Relaxed structures: P213 RhSi(110) on P42/mnm SnO2(110)

2 cells of RhSi(110) on 3 of SnO2(110), with [1-10] along [1-10]; the film is strained by +2.8% and +1.6% in the plane and −1.1% along its normal. The learned potential PET-MAD placed the film on the substrate, for up to three pairs of terminations. DFT then relaxed up to 6 Å on each side of the interface, with the rest of the substrate held and the rest of the film rigid, and the same atoms of each slab alone.

The interface (72 O, 32 Rh, 32 Si and 36 Sn atoms), relaxed in r2SCAN+rVV10:
172
Lattice="0 6.7203 0 -9.6145 0 0 0 0 46.08" pbc="T T F"
O -6.411 0 6.633
O -3.206 0 6.633
O -0.001 0 6.633
O -8.012 2.111 7.806
O -4.807 2.111 7.806
O -1.602 2.111 7.806
O -8.013 4.6 7.804
O -4.808 4.6 7.804
O -1.603 4.6 7.804
Sn -8.012 6.716 7.799
Sn -4.808 6.716 7.799
Sn -1.603 6.716 7.799
Sn -6.411 3.356 8.069
Sn -3.206 3.356 8.069
Sn -0.001 3.356 8.069
O -9.613 6.716 9.246
O -6.408 6.716 9.246
O -3.203 6.716 9.246
O -6.41 3.359 10.062
O -3.205 3.359 10.062
O -0.001 3.359 10.062
O -8.012 1.313 11.34
O -4.807 1.313 11.34
O -1.602 1.313 11.34
O -8.012 5.403 11.341
O -4.807 5.403 11.341
O -1.603 5.403 11.341
Sn -6.41 6.718 11.293
Sn -3.205 6.718 11.293
Sn 0 6.718 11.293
Sn -8.012 3.358 11.382
Sn -4.808 3.358 11.382
Sn -1.603 3.358 11.382
O -6.41 3.36 12.639
O -3.205 3.36 12.639
O 0 3.36 12.639
O -6.41 0 13.387
O -3.205 0 13.387
O 0 0 13.387
Sn -8.012 0 14.693
Sn -4.807 0 14.693
Sn -1.602 0 14.693
O -8.012 2.054 14.693
O -4.807 2.054 14.693
O -1.602 2.054 14.693
Sn -6.41 3.36 14.693
Sn -3.205 3.36 14.693
Sn 0 3.36 14.693
O -8.012 4.666 14.693
O -4.807 4.666 14.693
O -1.602 4.666 14.693
O -6.41 0 15.999
O -3.205 0 15.999
O 0 0 15.999
O -6.41 3.36 16.747
O -3.205 3.36 16.747
O 0 3.36 16.747
Sn -6.41 0 18.053
Sn -3.205 0 18.053
Sn 0 0 18.053
O -8.012 1.306 18.053
O -4.807 1.306 18.053
O -1.602 1.306 18.053
Sn -8.012 3.36 18.053
Sn -4.807 3.36 18.053
Sn -1.602 3.36 18.053
O -8.012 5.414 18.053
O -4.807 5.414 18.053
O -1.602 5.414 18.053
O -6.41 3.36 19.359
O -3.205 3.36 19.359
O 0 3.36 19.359
O -6.41 0 20.107
O -3.205 0 20.107
O 0 0 20.107
O -8.018 2.043 21.415
O -4.803 2.046 21.416
O -1.6 2.051 21.432
Sn -9.612 3.353 21.4
Sn -6.411 3.35 21.373
Sn -3.205 3.354 21.405
O -8.017 4.653 21.388
O -4.804 4.652 21.399
O -1.6 4.652 21.419
Sn -8.008 6.706 21.401
Sn -4.796 6.708 21.447
Sn -1.613 6.711 21.427
O -9.609 6.684 22.721
O -6.424 6.681 22.719
O -3.188 6.679 22.753
O -6.429 3.381 23.394
O -9.596 3.384 23.469
O -3.216 3.381 23.476
O -4.81 1.327 24.575
O -1.619 1.35 24.605
O -7.973 1.311 24.745
Sn -1.605 3.338 24.705
Sn -7.969 3.356 24.713
Sn -4.866 3.352 24.684
O -4.769 5.376 24.695
O -1.632 5.33 24.815
O -8.002 5.395 24.778
Sn -9.601 6.716 24.751
Sn -6.387 6.699 24.781
Sn -3.202 0.009 24.883
O -6.421 3.404 26.044
O -9.552 3.221 26.097
O -3.437 3.162 26.219
Si -0.493 0.131 27.267
Si -5.382 0.161 27.272
Rh -2.87 0.776 27.579
Si -9.174 3.118 27.743
Si -4.043 3.123 27.811
Rh -7.695 0.973 27.896
Rh -6.659 3.609 28.209
Rh -1.81 3.713 28.516
Rh -9.111 5.331 28.729
Rh -4.364 5.316 28.693
Si -6.776 5.873 29.173
Si -1.997 5.961 29.187
Rh -0.532 1.312 29.29
Rh -5.118 1.408 29.267
Si -7.491 2.007 29.908
Si -2.787 2.002 29.872
Si -5.216 3.698 30.288
Si -0.381 3.692 30.361
Rh -7.593 4.314 30.884
Si -9.135 6.429 30.928
Si -4.314 6.447 30.932
Rh -2.883 4.397 30.974
Rh -6.657 0.324 31.535
Rh -1.859 0.351 31.58
Rh -9.061 1.986 31.852
Rh -4.282 2.002 31.899
Si -6.72 2.627 32.517
Si -1.913 2.627 32.517
Rh -5.246 4.689 32.513
Rh -0.439 4.689 32.513
Si -7.591 5.374 33.125
Si -2.784 5.374 33.125
Si -5.187 0.328 33.558
Si -0.38 0.328 33.558
Rh -7.65 1.018 34.17
Rh -2.843 1.018 34.17
Si -9.124 3.078 34.165
Si -4.316 3.078 34.165
Rh -6.667 3.699 34.761
Rh -1.86 3.699 34.761
Rh -9.076 5.363 35.097
Rh -4.269 5.363 35.097
Rh -5.261 1.316 35.742
Rh -0.454 1.316 35.742
Si -6.71 6.011 35.757
Si -1.902 6.011 35.757
Si -7.566 1.999 36.365
Si -2.759 1.999 36.365
Si -5.144 3.713 36.768
Si -0.336 3.713 36.768
Rh -7.615 4.421 37.289
Rh -2.808 4.421 37.289
Si -9.14 6.507 37.574
Si -4.333 6.507 37.574
Rh -6.677 0.344 38.091
Rh -1.869 0.344 38.091
Rh -8.975 2.078 38.258
Rh -4.168 2.078 38.258
Si -6.612 2.633 38.819
Si -1.804 2.633 38.819
Rh -5.268 4.684 38.922
Rh -0.461 4.684 38.922
Si -7.661 5.318 39.458
Si -2.853 5.318 39.458

The strained slab of P213 RhSi(110) alone (32 Rh and 32 Si atoms), relaxed in r2SCAN+rVV10:
64
Lattice="0 6.7203 0 -9.6145 0 0 0 0 25.6" pbc="T T F"
Si -5.235 0.36 6.677
Si -0.427 0.36 6.677
Rh -7.638 0.967 7.208
Rh -2.831 0.967 7.208
Si -9.001 3.037 7.246
Si -4.193 3.037 7.246
Rh -6.553 3.561 7.869
Rh -1.746 3.562 7.869
Rh -9.07 5.312 8.045
Rh -4.263 5.312 8.045
Si -6.726 5.855 8.553
Si -1.918 5.856 8.553
Rh -5.197 1.244 8.859
Rh -0.39 1.244 8.859
Si -7.556 1.956 9.353
Si -2.749 1.955 9.353
Si -5.145 3.655 9.757
Si -0.338 3.655 9.757
Rh -7.651 4.333 10.383
Rh -2.844 4.333 10.383
Si -9.096 6.363 10.383
Si -4.288 6.363 10.383
Rh -6.663 0.294 11.029
Rh -1.856 0.294 11.029
Rh -9.062 1.961 11.38
Rh -4.254 1.961 11.38
Si -6.709 2.581 11.972
Si -1.901 2.581 11.972
Rh -5.235 4.643 11.968
Rh -0.428 4.643 11.968
Si -7.58 5.328 12.58
Si -2.773 5.328 12.58
Si -5.176 0.283 13.013
Si -0.368 0.283 13.013
Rh -7.639 0.972 13.625
Rh -2.831 0.972 13.625
Si -9.112 3.032 13.62
Si -4.305 3.032 13.62
Rh -6.656 3.654 14.216
Rh -1.849 3.654 14.216
Rh -9.065 5.318 14.552
Rh -4.258 5.318 14.552
Rh -5.25 1.271 15.197
Rh -0.442 1.271 15.197
Si -6.698 5.966 15.212
Si -1.891 5.966 15.212
Si -7.555 1.953 15.819
Si -2.748 1.953 15.819
Si -5.132 3.667 16.222
Si -0.325 3.667 16.222
Rh -7.604 4.376 16.744
Rh -2.797 4.376 16.744
Si -9.129 6.461 17.029
Si -4.321 6.461 17.029
Rh -6.665 0.298 17.545
Rh -1.858 0.298 17.545
Rh -8.964 2.033 17.713
Rh -4.157 2.033 17.713
Si -6.6 2.587 18.273
Si -1.793 2.587 18.273
Rh -5.256 4.638 18.376
Rh -0.449 4.638 18.376
Si -7.649 5.272 18.913
Si -2.842 5.272 18.913
